Relaxed surfaces of LiMnP (P4/nmm)

Miller indices refer to the conventional cell with roughly a = 4.1 Å, c = 5.9 Å. A slab's termination, or an adsorbate's site, needn't be the most stable one. Unless it was free, the lattice is the bulk crystal's, which may come from another functional.

A (001) slab (8 Li, 8 Mn and 8 P atoms), relaxed in r2SCAN:
24
Lattice="4.0757 0 0 0 8.1514 0 0 0 26.0938" pbc="T T F"
Li 2.889 1.032 8.056
Li 2.889 5.108 8.056
P 0.851 3.07 8.716
P 0.851 7.146 8.716
Mn 0.851 1.032 10.108
Mn 2.889 3.07 10.108
Mn 0.851 5.108 10.108
Mn 2.889 7.146 10.108
P 2.889 1.032 11.469
P 2.889 5.108 11.469
Li 0.851 1.032 13.051
Li 2.889 3.07 13.051
Li 0.851 5.108 13.051
Li 2.889 7.146 13.051
P 0.851 3.07 14.632
P 0.851 7.146 14.632
Mn 0.851 1.032 15.993
Mn 2.889 3.07 15.993
Mn 0.851 5.108 15.993
Mn 2.889 7.146 15.993
P 2.889 1.032 17.385
P 2.889 5.108 17.385
Li 0.851 3.07 18.045
Li 0.851 7.146 18.045

A (001) slab (4 Li, 4 Mn and 4 P atoms, net moment 0.9 μB), relaxed in r2SCAN with the first 6 atoms held:
12
Lattice="4.0757 0 0 0 4.0757 0 0 0 24.51" pbc="T T F"
P 3.057 3.057 9.879
Li 3.057 1.019 11.463
Li 1.019 3.057 11.463
P 1.019 1.019 13.047
Mn 3.057 1.019 14.417
Mn 1.019 3.057 14.417
P 1.019 1.019 7.438
Mn 3.057 1.019 8.555
Mn 1.019 3.057 8.556
P 3.057 3.057 15.806
Li 3.057 1.019 17.245
Li 1.019 3.057 17.31
